Relaxed structures from a DFT study of Au on Si's site in GeSi3 (P-4m2)

They can include metastable forms and reference structures, such as a clean host or a free molecule. Learned potentials proposed many of the starting structures, and made any amorphous part.

A periodic cell (AuGe12Si35, charge -1), relaxed in r2SCAN:
48
Lattice="-3.8855 -7.7711 -5.4926 3.8855 -7.7711 5.4926 -7.7711 3.8855 5.4926" pbc="T T T"
Si -5.854 -5.848 -2.817
Si -1.964 -11.598 -1.443
Si -5.815 -7.748 -1.406
Si -5.799 -3.92 -1.45
Si -1.91 -7.657 -1.317
Si -1.96 -3.996 -1.301
Ge -0.05 -11.675 -0.039
Ge -7.775 -7.755 -0.006
Ge -3.871 -7.771 0.02
Ge 0.019 -7.789 0.044
Ge -7.717 -3.877 -0.04
Ge -3.899 -3.855 0.038
Ge -0.002 -3.844 0.031
Si -0.044 -13.602 1.376
Si -0.005 -9.767 1.397
Si -3.903 -9.725 1.421
Si -7.757 -5.802 1.401
Si -3.898 -5.82 1.426
Si 0.02 -5.815 1.409
Si -7.728 -1.966 1.402
Si -3.857 -1.909 1.447
Si 0.028 -1.887 1.421
Si -1.941 -9.722 2.735
Si -1.93 -5.81 2.736
Si 1.942 -5.823 2.749
Au -9.725 -1.937 2.653
Si -5.803 -1.926 2.729
Si 1.918 -9.84 2.755
Si -5.84 -9.723 2.759
Si -5.83 -5.831 2.773
Si -9.692 -5.707 2.752
Si -1.91 -1.928 2.76
Si -5.823 -11.67 4.099
Si -5.833 -7.783 4.108
Si -1.934 -7.763 4.058
Si 1.938 -7.827 4.059
Si -5.835 -3.87 4.087
Si -1.95 -3.881 4.093
Si -5.847 0.007 4.089
Ge -3.853 -7.804 5.476
Ge 0.003 -7.776 5.48
Ge -3.901 -3.9 5.505
Ge -0.003 -3.877 5.488
Si -3.92 -5.869 6.897
Si -0.046 -5.832 6.891
Si -3.89 -1.939 6.893
Si -1.981 -5.83 8.233
Ge -3.91 -3.881 10.948

A periodic cell (AuGe12Si35, charge -1, atomic moments summing to 1 μB), relaxed in r2SCAN:
48
Lattice="-3.8855 -7.7711 -5.4926 3.8855 -7.7711 5.4926 -7.7711 3.8855 5.4926" pbc="T T T"
Si -5.908 -5.829 -2.768
Si -1.954 -11.656 -1.414
Si -5.825 -7.764 -1.416
Si -1.933 -7.779 -1.424
Si -5.833 -3.891 -1.416
Si -1.941 -3.885 -1.415
Ge -0.034 -11.676 0.009
Ge -7.757 -7.766 0.008
Ge -3.868 -7.774 -0.018
Ge -0.013 -7.783 -0.019
Ge -7.745 -3.86 0.028
Ge -3.873 -3.88 -0.015
Si -0.096 -13.604 1.44
Si -3.904 -9.713 1.402
Si -0.017 -9.726 1.394
Si -7.745 -5.824 1.411
Si -3.879 -5.83 1.391
Si 0 -5.829 1.378
Si -3.833 -1.937 1.401
Si 0.031 -1.932 1.393
Si -7.669 -1.938 1.46
Si -1.955 -9.714 2.739
Si 1.91 -9.717 2.747
Si -9.697 -5.828 2.74
Si -1.932 -5.825 2.736
Si 1.931 -5.829 2.734
Au -9.719 -1.941 2.653
Si -5.739 -1.936 2.745
Si -1.903 -1.935 2.736
Si -5.832 -9.715 2.766
Si -5.807 -5.836 2.768
Si -5.832 -11.645 4.129
Si -5.83 -7.782 4.124
Si -1.95 -7.767 4.076
Si 1.926 -7.773 4.081
Si -5.814 -3.88 4.092
Si -1.943 -3.881 4.076
Si -5.819 0.001 4.096
Ge -3.866 -7.786 5.521
Ge -0.013 -7.766 5.494
Ge 3.855 -7.754 5.502
Ge -3.879 -3.892 5.505
Ge -0.013 -3.884 5.493
Ge -7.781 0.011 5.476
Si -3.907 -5.832 6.913
Si -0.067 -5.825 6.9
Si -3.885 -1.943 6.9
Si -1.979 -5.817 8.268

A periodic cell (AuGe12Si35, charge +1), relaxed in r2SCAN:
48
Lattice="-3.8855 -7.7711 -5.4926 3.8855 -7.7711 5.4926 -7.7711 3.8855 5.4926" pbc="T T T"
Ge -3.9 -7.748 -5.463
Si -5.986 -5.821 -2.723
Si -1.954 -11.672 -1.382
Si -5.839 -7.778 -1.416
Si -1.937 -7.819 -1.444
Si -5.861 -3.864 -1.388
Si -1.956 -3.859 -1.44
Ge -0.018 -11.667 0.026
Ge -7.748 -7.783 0.02
Ge -3.878 -7.759 -0.045
Ge -3.882 -3.906 -0.036
Ge -7.768 -3.857 0.068
Si -3.901 -9.709 1.396
Si -0.043 -9.714 1.398
Si -7.718 -5.841 1.42
Si -3.875 -5.839 1.399
Si -0.018 -5.84 1.392
Si -3.796 -1.945 1.383
Si 0.021 -1.949 1.376
Si -0.168 -13.592 1.525
Si -7.603 -1.934 1.538
Au -9.716 -1.945 2.618
Si -1.972 -9.699 2.746
Si 1.908 -9.683 2.711
Si -9.687 -5.86 2.689
Si -1.944 -5.831 2.748
Si -1.891 -1.951 2.73
Si -5.822 -9.706 2.769
Si -5.795 -5.847 2.782
Si -5.664 -1.955 2.772
Si -5.82 -7.794 4.149
Si -1.959 -7.772 4.103
Si 1.92 -7.752 4.122
Si -5.786 -3.899 4.107
Si -1.942 -3.886 4.08
Si -5.794 0 4.106
Si -5.826 -11.623 4.15
Ge -7.778 -3.882 5.441
Ge -7.778 -0.025 5.436
Ge -0.022 -7.762 5.505
Ge -3.861 -3.888 5.516
Ge -0.019 -3.879 5.493
Ge -3.874 -7.782 5.559
Si -3.894 -5.819 6.931
Si -0.099 -5.815 6.908
Si -3.879 -1.948 6.921
Si -5.842 -1.945 8.216
Si -1.986 -5.809 8.296

A periodic cell (AuGe12Si35, charge +1, atomic moments summing to 1 μB), relaxed in r2SCAN:
48
Lattice="-3.8855 -7.7711 -5.4926 3.8855 -7.7711 5.4926 -7.7711 3.8855 5.4926" pbc="T T T"
Si -5.842 -5.833 -2.747
Si -1.953 -11.648 -1.389
Si -5.827 -7.768 -1.4
Si -5.823 -3.883 -1.407
Si -1.941 -7.804 -1.324
Si -1.951 -3.858 -1.317
Ge -7.768 -7.768 0
Ge -3.9 -7.772 0.019
Ge 0.011 -7.775 0.021
Ge -7.767 -3.899 -0.013
Ge -3.904 -3.885 0.025
Si -0.052 -13.596 1.376
Si -3.892 -9.728 1.42
Si -0.006 -9.733 1.42
Si -7.76 -5.827 1.406
Si -3.886 -5.83 1.426
Si 0 -5.828 1.423
Si -7.716 -1.942 1.374
Si -3.879 -1.928 1.428
Si -0.004 -1.924 1.422
Si -5.836 -9.715 2.749
Si -1.947 -9.711 2.749
Si -9.706 -5.805 2.727
Au -9.71 -1.942 2.742
Si -5.828 -5.826 2.758
Si -1.941 -5.82 2.757
Si -5.818 -1.943 2.765
Si -1.938 -1.944 2.761
Si -5.826 -11.657 4.088
Si -5.827 -7.776 4.089
Si -1.938 -7.77 4.087
Si 1.934 -7.778 4.109
Si -5.829 -3.89 4.102
Si -1.949 -3.886 4.101
Si -5.826 0.008 4.096
Ge -7.771 -7.751 5.475
Ge -3.882 -7.757 5.48
Ge -0.008 -7.777 5.501
Ge -3.891 -3.89 5.504
Ge -0.008 -3.882 5.498
Ge -7.755 0.004 5.506
Ge -7.765 3.865 5.476
Si -3.884 -5.835 6.904
Si -0.013 -5.829 6.895
Si -3.888 -1.943 6.896
Si -5.829 -5.856 8.23
Si -1.945 -5.832 8.242
Si -5.826 -1.941 8.235

A periodic cell (AuGe12Si35, charge -3), relaxed in r2SCAN:
48
Lattice="-3.8855 -7.7711 -5.4926 3.8855 -7.7711 5.4926 -7.7711 3.8855 5.4926" pbc="T T T"
Si -5.823 -5.837 -2.823
Si -1.948 -9.705 -2.694
Si -1.963 -11.661 -1.443
Si -1.943 -7.764 -1.42
Si -5.817 -7.749 -1.418
Si -5.813 -3.919 -1.437
Si -1.938 -3.897 -1.422
Ge -0.055 -11.696 -0.007
Ge -3.859 -7.801 -0.005
Ge -0.045 -7.805 0.005
Ge -7.738 -3.854 -0.008
Ge -3.859 -3.855 -0.009
Ge -0.042 -3.828 0.011
Si 0.015 -13.622 1.384
Si -3.92 -9.724 1.413
Si -0.006 -9.747 1.399
Si -7.79 -5.808 1.404
Si -3.895 -5.825 1.373
Si 0 -5.814 1.351
Si -7.776 -1.935 1.408
Si -3.886 -1.934 1.428
Si 0.027 -1.909 1.422
Si -1.954 -9.729 2.736
Si -5.831 -5.831 2.746
Si -1.934 -5.817 2.713
Si 1.919 -5.829 2.722
Au -9.717 -1.947 2.725
Si -5.836 -1.919 2.719
Si -1.929 -1.922 2.744
Si -5.85 -9.727 2.766
Si 1.894 -9.727 2.788
Si -1.951 -7.756 4.049
Si 1.912 -7.778 4.042
Si -5.851 -11.669 4.112
Si -5.848 -7.77 4.103
Si -5.864 -3.871 4.075
Si -1.956 -3.88 4.073
Si -5.87 0.011 4.086
Ge -3.865 -7.794 5.487
Ge -0.016 -7.774 5.485
Ge 3.826 -7.757 5.478
Ge -3.912 -3.89 5.489
Ge -0.015 -3.893 5.49
Ge -3.896 0.022 5.476
Si -3.942 -5.842 6.898
Si -0.045 -5.838 6.897
Si -3.895 -1.933 6.882
Si -1.987 -5.82 8.235

A periodic cell (AuGe12Si35, charge -2, atomic moments summing to 0.5 μB), relaxed in r2SCAN:
48
Lattice="-3.8855 -7.7711 -5.4926 3.8855 -7.7711 5.4926 -7.7711 3.8855 5.4926" pbc="T T T"
Si -5.833 -5.844 -2.804
Si -1.933 -9.656 -2.714
Si -1.959 -11.633 -1.428
Si -5.814 -7.755 -1.403
Si -1.932 -7.722 -1.354
Si -5.803 -3.919 -1.431
Si -1.938 -3.946 -1.347
Ge -0.045 -11.685 -0.012
Ge -7.773 -7.758 -0.001
Ge -3.868 -7.788 0.022
Ge -0.01 -7.8 0.03
Ge -7.724 -3.871 -0.014
Ge -3.874 -3.867 0.024
Ge -0.009 -3.85 0.034
Si -0.019 -13.616 1.382
Si 0.001 -9.757 1.405
Si -3.907 -9.73 1.423
Si -7.767 -5.811 1.409
Si -3.891 -5.828 1.412
Si 0.017 -5.826 1.394
Si -7.74 -1.949 1.4
Si -3.867 -1.93 1.436
Si 0.029 -1.907 1.422
Si -1.943 -9.729 2.743
Si -1.926 -5.82 2.737
Au -9.716 -1.946 2.691
Si -5.813 -1.929 2.726
Si 1.918 -9.785 2.774
Si -5.839 -9.729 2.77
Si -5.827 -5.831 2.769
Si 1.937 -5.831 2.751
Si -1.918 -1.93 2.757
Si -5.831 -11.673 4.112
Si -5.836 -7.779 4.11
Si -1.938 -7.765 4.063
Si 1.931 -7.809 4.063
Si -5.844 -3.871 4.091
Si -1.947 -3.884 4.091
Si -5.849 -0.001 4.095
Ge -3.855 -7.796 5.485
Ge -0.004 -7.78 5.49
Ge 3.85 -7.766 5.476
Ge -3.9 -3.896 5.504
Ge -0.008 -3.894 5.501
Si -3.915 -5.856 6.903
Si -0.034 -5.842 6.903
Si -3.888 -1.941 6.896
Si -1.971 -5.832 8.245

A periodic cell (AuGe12Si35, atomic moments summing to 0.5 μB), relaxed in r2SCAN:
48
Lattice="-3.8855 -7.7711 -5.4926 3.8855 -7.7711 5.4926 -7.7711 3.8855 5.4926" pbc="T T T"
Si -5.935 -5.836 -2.769
Si -1.958 -11.64 -1.415
Si -5.826 -7.766 -1.414
Si -1.921 -7.74 -1.386
Si -5.835 -3.893 -1.418
Si -1.949 -3.939 -1.38
Ge -0.036 -11.678 -0.007
Ge -7.758 -7.771 0.008
Ge -3.872 -7.768 -0.016
Ge -7.747 -3.864 0.021
Ge -3.885 -3.889 -0.007
Si -3.903 -9.718 1.407
Si -0.025 -9.747 1.396
Si -7.736 -5.823 1.413
Si -3.887 -5.834 1.411
Si 0 -5.832 1.401
Si -3.82 -1.936 1.412
Si 0.027 -1.921 1.397
Si -0.118 -13.598 1.452
Si -7.663 -1.95 1.487
Au -9.731 -1.951 2.626
Si 1.91 -9.767 2.734
Si -1.957 -9.713 2.739
Si -9.689 -5.789 2.721
Si -1.938 -5.825 2.742
Si 1.934 -5.831 2.735
Si -1.896 -1.946 2.745
Si -5.83 -9.716 2.764
Si -5.811 -5.846 2.779
Si -5.723 -1.947 2.756
Si -5.826 -11.647 4.126
Si -5.826 -7.794 4.132
Si -1.948 -7.771 4.08
Si 1.929 -7.793 4.089
Si -5.81 -3.893 4.099
Si -1.946 -3.889 4.087
Si -5.816 0 4.097
Ge -3.864 -7.802 5.522
Ge -0.01 -7.775 5.492
Ge 3.864 -7.758 5.49
Ge -7.767 -3.898 5.49
Ge -3.88 -3.897 5.512
Ge -0.01 -3.88 5.489
Ge -7.773 0.005 5.479
Si -3.911 -5.849 6.914
Si -0.085 -5.827 6.899
Si -3.884 -1.947 6.908
Si -1.991 -5.821 8.267

A periodic cell (AuGe12Si35, atomic moments summing to 1.4 μB), relaxed in r2SCAN:
48
Lattice="-3.8855 -7.7711 -5.4926 3.8855 -7.7711 5.4926 -7.7711 3.8855 5.4926" pbc="T T T"
Si -5.829 -5.832 -2.752
Au -1.939 -5.826 -2.722
Si -1.95 -11.666 -1.403
Si -5.825 -7.768 -1.405
Si -1.945 -7.837 -1.375
Si -5.821 -3.886 -1.409
Si -1.94 -3.821 -1.371
Ge -7.769 -7.768 -0.003
Ge -3.888 -7.784 0.008
Ge -0.006 -7.782 0.002
Ge -7.766 -3.885 -0.004
Ge -3.884 -3.874 0.007
Ge 0.003 -3.871 0.004
Si -0.026 -13.603 1.372
Si -3.894 -9.728 1.411
Si -0.002 -9.724 1.411
Si -7.769 -5.827 1.398
Si -3.881 -5.828 1.394
Si 0.001 -5.827 1.392
Si -7.735 -1.933 1.375
Si -3.884 -1.932 1.416
Si 0.003 -1.932 1.414
Si -1.947 -9.713 2.748
Si 1.936 -9.697 2.747
Si -9.711 -5.844 2.742
Si -5.825 -5.826 2.741
Si -1.937 -5.821 2.739
Si -5.834 -9.717 2.752
Si -5.826 -1.937 2.758
Si -1.938 -1.938 2.753
Si -5.83 -11.659 4.09
Si -5.827 -7.769 4.083
Si -1.939 -7.764 4.077
Si 1.933 -7.761 4.092
Si -5.833 -3.889 4.088
Si -1.946 -3.886 4.085
Si -5.831 0.008 4.09
Ge -7.773 -7.761 5.482
Ge -3.881 -7.758 5.485
Ge -0.008 -7.773 5.497
Ge -3.89 -3.887 5.491
Ge -0.007 -3.889 5.494
Ge -7.775 3.872 5.483
Si -3.891 -5.825 6.897
Si -0.011 -5.831 6.893
Si -3.884 -1.943 6.889
Si -1.947 -5.828 8.24
Si -5.829 -1.942 8.226

A periodic cell (AuGe12Si35, charge -1), relaxed in r2SCAN:
48
Lattice="-3.8855 -7.7711 -5.4926 3.8855 -7.7711 5.4926 -7.7711 3.8855 5.4926" pbc="T T T"
Si -5.906 -5.82 -2.734
Si -1.968 -11.644 -1.456
Si -5.862 -7.739 -1.389
Si -1.889 -7.742 -1.382
Si -5.88 -3.908 -1.378
Si -1.913 -3.892 -1.376
Ge -7.774 -7.783 0.032
Ge -3.875 -7.754 -0.033
Ge 0.019 -7.838 0.033
Ge -3.889 -3.87 -0.021
Ge -7.788 -3.848 0.043
Ge 0.005 -3.815 0.028
Si -0.022 -9.847 1.408
Si -3.88 -9.707 1.361
Si -7.769 -5.82 1.411
Si -3.873 -5.818 1.384
Si -0.004 -5.831 1.389
Si -3.847 -1.945 1.408
Si 0.027 -1.803 1.406
Si -7.734 -1.92 1.467
Au 0.006 -13.609 1.562
Si 1.918 -9.767 2.732
Si -5.81 -9.72 2.711
Si -1.964 -9.747 2.749
Si -5.808 -5.816 2.728
Si -1.938 -5.832 2.745
Si 1.915 -5.839 2.731
Si -1.913 -1.902 2.748
Si -9.701 -5.774 2.757
Si -9.64 -1.929 2.778
Si -5.781 -1.938 2.753
Si -5.796 -11.671 4.042
Si 1.925 -7.802 4.044
Si -5.816 -7.776 4.054
Si -1.931 -7.789 4.083
Si -5.818 -3.893 4.092
Si -1.922 -3.872 4.07
Si -5.825 0.006 4.101
Ge -7.759 -11.553 5.363
Ge -7.789 -7.876 5.383
Ge -3.884 -7.796 5.491
Ge 0.014 -7.781 5.493
Ge -3.871 -3.89 5.486
Ge 0.008 -3.905 5.491
Si -3.92 -5.844 6.88
Si -0.039 -5.845 6.91
Si -3.901 -1.963 6.907
Si -1.978 -5.856 8.203

A periodic cell (AuGe12Si35, charge -1, atomic moments summing to 1 μB), relaxed in r2SCAN:
48
Lattice="-3.8855 -7.7711 -5.4926 3.8855 -7.7711 5.4926 -7.7711 3.8855 5.4926" pbc="T T T"
Si -5.958 -5.836 -2.803
Si -1.935 -11.644 -1.402
Si -5.853 -7.75 -1.443
Si -1.901 -7.739 -1.423
Si -5.859 -3.919 -1.44
Si -1.905 -3.907 -1.416
Ge -3.881 -7.756 -0.054
Ge -3.882 -3.897 -0.055
Ge -0.007 -15.527 -0.007
Ge -0.009 -11.66 -0.001
Ge -7.76 -7.784 0.015
Ge -7.761 -3.87 0.017
Si -3.903 -9.697 1.37
Si -0.022 -9.732 1.405
Si -7.752 -5.83 1.403
Si -3.881 -5.827 1.372
Si 0.005 -5.83 1.418
Si -3.832 -1.962 1.368
Si -7.675 -1.935 1.435
Si 0.046 -1.922 1.396
Au 0 -13.599 1.574
Si -1.972 -9.723 2.735
Si 1.904 -9.736 2.75
Si -5.805 -5.827 2.743
Si -1.95 -5.831 2.741
Si -9.6 -1.93 2.712
Si -5.74 -1.944 2.742
Si -1.906 -1.935 2.724
Si -5.827 -9.711 2.752
Si -9.688 -5.805 2.75
Si 1.938 -5.833 2.768
Si -5.831 -11.656 4.099
Si -5.834 -7.767 4.099
Si -1.952 -7.779 4.079
Si 1.944 -7.79 4.09
Si -5.813 -3.887 4.087
Si -1.941 -3.878 4.071
Si -5.812 -0.001 4.086
Ge -3.883 -7.78 5.507
Ge -0.006 -7.778 5.484
Ge -7.759 -3.894 5.504
Ge -3.878 -3.885 5.502
Ge -0.007 -3.889 5.489
Ge -7.751 0.008 5.502
Si -3.934 -5.832 6.901
Si -0.106 -5.837 6.889
Si -3.897 -1.95 6.914
Si -2.009 -5.828 8.241

A periodic cell (AuGe12Si35, charge +1, atomic moments summing to 1 μB), relaxed in r2SCAN:
48
Lattice="-3.8855 -7.7711 -5.4926 3.8855 -7.7711 5.4926 -7.7711 3.8855 5.4926" pbc="T T T"
Si -5.893 -5.829 -2.709
Si -1.965 -11.652 -1.432
Si -5.832 -7.776 -1.39
Si -1.933 -7.786 -1.387
Si -5.834 -3.882 -1.385
Si -1.945 -3.867 -1.386
Ge -3.881 -7.765 -0.003
Ge -7.775 -3.88 0.018
Ge -3.886 -3.88 0.003
Si -0.011 -9.762 1.437
Si -3.881 -9.713 1.388
Si -7.762 -5.832 1.402
Si -3.875 -5.826 1.398
Si -0.006 -5.832 1.407
Si -7.756 -1.933 1.42
Si -3.877 -1.944 1.411
Si 0.003 -1.892 1.424
Au -0.001 -13.6 1.466
Si -5.823 -9.713 2.723
Si -9.702 -5.803 2.733
Si -5.816 -5.814 2.73
Si -1.94 -5.829 2.748
Si -1.959 -9.721 2.755
Si -9.655 -1.941 2.788
Si -5.81 -1.942 2.756
Si -1.94 -1.933 2.75
Si -5.796 -11.657 4.057
Si -5.797 -7.771 4.065
Si -1.938 -7.773 4.091
Si 1.914 -7.775 4.067
Si -5.818 -3.892 4.089
Si -1.934 -3.883 4.083
Si -5.819 0.006 4.086
Ge -7.769 -7.743 5.394
Ge -3.878 -7.779 5.496
Ge 0 -7.787 5.496
Ge -7.758 -3.91 5.488
Ge -3.875 -3.887 5.487
Ge 0.002 -3.884 5.489
Ge -7.763 0.019 5.482
Ge -3.888 -0.007 5.506
Si -3.894 -5.831 6.883
Si -0.012 -5.833 6.881
Si -3.89 -1.957 6.896
Si -5.824 -5.851 8.226
Si -1.953 -5.846 8.215
Si -5.835 -1.944 8.222
Ge -3.877 -3.906 10.881

A periodic cell (AuGe12Si35, charge +3), relaxed in r2SCAN:
48
Lattice="-3.8855 -7.7711 -5.4926 3.8855 -7.7711 5.4926 -7.7711 3.8855 5.4926" pbc="T T T"
Si -5.891 -5.825 -2.668
Si -1.967 -11.654 -1.396
Si -5.804 -7.799 -1.382
Si -1.975 -7.82 -1.38
Si -5.797 -3.853 -1.38
Si -1.983 -3.857 -1.385
Ge -3.898 -11.632 0.005
Ge -3.89 -7.769 0.034
Ge -7.765 -3.911 0.007
Ge -3.888 -3.889 0.038
Au -0.014 -13.595 1.381
Si -3.887 -9.711 1.421
Si -7.755 -5.843 1.404
Si -3.879 -5.832 1.426
Si -0.011 -5.831 1.438
Si -0.017 -1.979 1.449
Si -7.771 -1.939 1.378
Si -3.9 -1.938 1.417
Si -0.004 -9.671 1.482
Si -5.839 -9.705 2.743
Si -9.704 -5.827 2.722
Si -5.828 -5.816 2.749
Si -1.96 -9.692 2.771
Si -1.945 -5.822 2.767
Si -9.661 -1.959 2.8
Si -1.964 -1.953 2.759
Si -5.83 -1.947 2.766
Si -5.79 -11.644 4.078
Si -5.797 -7.772 4.097
Si -1.948 -7.754 4.112
Si 1.915 -7.743 4.107
Si -5.821 -3.889 4.098
Si -1.953 -3.883 4.105
Si -5.819 0.001 4.086
Ge -7.77 -7.604 5.425
Ge -7.753 3.744 5.42
Ge -3.88 -7.759 5.508
Ge -0.013 -7.783 5.507
Ge -7.766 -3.867 5.465
Ge -3.885 -3.887 5.503
Ge -7.766 -0.034 5.455
Ge -3.891 -0.003 5.499
Si -3.877 -5.821 6.899
Si 0.01 -5.815 6.863
Si -3.883 -1.95 6.895
Si -5.8 -5.826 8.247
Si -1.936 -5.842 8.242
Si -5.818 -1.933 8.231

A periodic cell (AuGe12Si35, charge -3), relaxed in r2SCAN:
48
Lattice="-3.8855 -7.7711 -5.4926 3.8855 -7.7711 5.4926 -7.7711 3.8855 5.4926" pbc="T T T"
Au -3.904 -5.983 -3.95
Si -5.895 -5.817 -2.735
Si -1.91 -11.624 -1.441
Si -5.849 -7.732 -1.429
Si -1.898 -7.723 -1.426
Si -5.883 -3.892 -1.407
Si -1.888 -3.885 -1.401
Ge -0.017 -11.796 -0.005
Ge -3.872 -7.773 -0.046
Ge 0.006 -7.844 0.018
Ge -7.795 -3.857 0.028
Ge -3.876 -3.886 -0.043
Ge 0.022 -3.93 0.033
Si -0.007 -9.819 1.33
Si 0.043 -1.958 1.338
Si -3.894 -9.718 1.366
Si 0.011 -5.892 1.405
Si -7.764 -5.827 1.396
Si -3.87 -5.828 1.363
Si -3.849 -1.954 1.381
Si -7.772 -1.933 1.462
Si -5.826 -9.702 2.744
Si -1.942 -9.728 2.718
Si 1.901 -9.745 2.706
Si -9.716 -5.784 2.728
Si -5.8 -5.803 2.726
Si -1.94 -5.83 2.739
Si -5.785 -1.92 2.73
Si -1.894 -1.909 2.711
Si 1.927 -5.844 2.768
Si -9.69 -1.907 2.772
Si 1.959 -7.823 4.04
Si -5.843 -11.671 4.065
Si -1.945 -7.783 4.076
Si -5.866 -7.739 4.074
Si -5.824 -3.869 4.079
Si -1.925 -3.861 4.058
Si -5.817 0.012 4.083
Ge -3.904 -7.801 5.485
Ge 0.028 -7.789 5.467
Ge -3.877 -3.901 5.484
Ge 0.024 -3.911 5.473
Ge -3.873 -0.029 5.512
Si -3.91 -5.853 6.881
Si -0.02 -5.86 6.893
Si -3.907 -1.968 6.909
Si -1.957 -5.823 8.199
Ge -3.9 -3.952 10.921

A periodic cell (AuGe12Si35, charge -2, atomic moments summing to 0.5 μB), relaxed in r2SCAN:
48
Lattice="-3.8855 -7.7711 -5.4926 3.8855 -7.7711 5.4926 -7.7711 3.8855 5.4926" pbc="T T T"
Si -5.893 -5.829 -2.735
Si -1.936 -11.63 -1.447
Si -5.863 -7.746 -1.407
Si -1.891 -7.735 -1.404
Si -5.875 -3.906 -1.402
Si -1.899 -3.888 -1.396
Ge -7.771 -7.78 0.023
Ge -3.876 -7.757 -0.042
Ge -3.879 -3.871 -0.038
Ge -7.785 -3.846 0.028
Ge 0.015 -3.839 0.022
Si -0.005 -9.782 1.368
Si -3.884 -9.706 1.361
Si -7.765 -5.815 1.399
Si -3.871 -5.814 1.367
Si 0.009 -5.824 1.389
Si -3.852 -1.941 1.386
Si 0.031 -1.86 1.372
Au 0.006 -13.59 1.54
Si -7.751 -1.919 1.452
Si -5.815 -9.713 2.723
Si -1.949 -9.739 2.727
Si 1.917 -9.747 2.722
Si -9.707 -5.783 2.74
Si -5.801 -5.813 2.721
Si -1.936 -5.833 2.734
Si 1.927 -5.831 2.743
Si -5.785 -1.931 2.735
Si -1.911 -1.916 2.73
Si -9.654 -1.918 2.777
Si 1.942 -7.799 4.044
Si -5.825 -11.666 4.058
Si -5.829 -7.756 4.052
Si -1.94 -7.788 4.075
Si -5.817 -3.879 4.078
Si -1.923 -3.876 4.065
Si -5.82 0.01 4.085
Ge -7.775 -7.817 5.417
Ge -3.892 -7.783 5.487
Ge 0.016 -7.77 5.478
Ge -7.754 -3.913 5.513
Ge -3.874 -3.885 5.483
Ge 0.018 -3.899 5.48
Si -3.909 -5.836 6.881
Si -0.022 -5.841 6.901
Si -3.899 -1.954 6.901
Si -1.961 -5.836 8.203
Ge -3.892 -3.824 10.907

A periodic cell (AuGe12Si35, atomic moments summing to 0.5 μB), relaxed in r2SCAN:
48
Lattice="-3.8855 -7.7711 -5.4926 3.8855 -7.7711 5.4926 -7.7711 3.8855 5.4926" pbc="T T T"
Si -5.953 -5.824 -2.819
Si -1.961 -11.65 -1.426
Si -5.843 -7.737 -1.441
Si -1.897 -7.745 -1.41
Si -5.847 -3.911 -1.435
Si -1.916 -3.898 -1.409
Ge -3.878 -7.746 -0.055
Ge -7.757 -7.769 0
Ge -7.754 -3.872 0.01
Ge -3.884 -3.89 -0.045
Si -0.021 -9.771 1.433
Si -3.893 -9.692 1.355
Si -7.751 -5.827 1.401
Si -3.882 -5.825 1.376
Si 0.003 -5.826 1.399
Si -3.835 -1.952 1.374
Si -7.662 -1.93 1.425
Si 0.037 -1.871 1.421
Au 0.025 -13.594 1.574
Si -5.819 -9.707 2.719
Si -1.978 -9.722 2.736
Si -5.807 -5.824 2.739
Si -1.945 -5.824 2.729
Si -9.574 -1.937 2.716
Si -5.742 -1.944 2.743
Si -1.917 -1.92 2.73
Si 1.922 -9.737 2.751
Si -9.68 -5.792 2.75
Si -5.808 -11.64 4.078
Si -5.815 -7.781 4.084
Si -1.95 -7.771 4.07
Si 1.921 -7.768 4.075
Si -5.809 -3.891 4.087
Si -1.938 -3.874 4.062
Si -5.812 0.007 4.083
Ge -7.789 -7.793 5.434
Ge -3.876 -7.777 5.499
Ge -0.016 -7.774 5.483
Ge -7.752 -3.915 5.496
Ge -3.871 -3.881 5.488
Ge -0.013 -3.881 5.479
Ge -7.756 0.037 5.487
Si -3.931 -5.826 6.89
Si -0.105 -5.825 6.882
Si -3.889 -1.944 6.892
Si -2.01 -5.83 8.231
Si -5.834 -1.939 8.222
Ge -3.887 -3.839 10.919

A periodic cell (AuGe12Si35, charge +2, atomic moments summing to 0.5 μB), relaxed in r2SCAN:
48
Lattice="-3.8855 -7.7711 -5.4926 3.8855 -7.7711 5.4926 -7.7711 3.8855 5.4926" pbc="T T T"
Si -5.936 -5.83 -2.773
Si -1.946 -11.658 -1.387
Si -5.807 -7.774 -1.431
Si -1.937 -7.794 -1.41
Si -5.801 -3.888 -1.427
Si -1.948 -3.89 -1.416
Ge -3.897 -11.636 -0.007
Ge -7.75 -7.776 -0.009
Ge -3.878 -7.76 -0.017
Ge -7.739 -3.907 -0.005
Ge -3.875 -3.903 -0.013
Si -3.892 -9.701 1.391
Si -7.737 -5.846 1.397
Si -3.873 -5.836 1.399
Si 0.01 -5.835 1.429
Si -3.855 -1.954 1.384
Si 0.019 -1.973 1.445
Si -7.678 -1.946 1.386
Au 0.006 -13.596 1.467
Si -0.011 -9.687 1.481
Si -5.828 -9.706 2.742
Si -9.675 -5.827 2.731
Si -5.808 -5.828 2.746
Si -1.936 -5.824 2.744
Si -9.593 -1.961 2.715
Si -1.937 -1.95 2.739
Si -1.974 -9.698 2.758
Si 1.954 -9.714 2.766
Si -5.764 -1.955 2.751
Si -5.794 -11.64 4.092
Si -5.795 -7.78 4.107
Si -1.945 -7.756 4.093
Si 1.932 -7.747 4.116
Si -5.803 -3.897 4.09
Si -1.944 -3.884 4.084
Si -5.8 -0.003 4.076
Ge -3.865 -7.764 5.511
Ge -0.013 -7.78 5.496
Ge -7.759 -7.661 5.463
Ge -7.754 -3.882 5.464
Ge -3.872 -3.886 5.498
Ge -7.749 -0.027 5.45
Ge -7.747 3.8 5.458
Si -3.904 -5.82 6.902
Si -0.069 -5.815 6.867
Si -3.874 -1.948 6.893
Si -1.981 -5.833 8.246
Si -5.805 -1.935 8.236
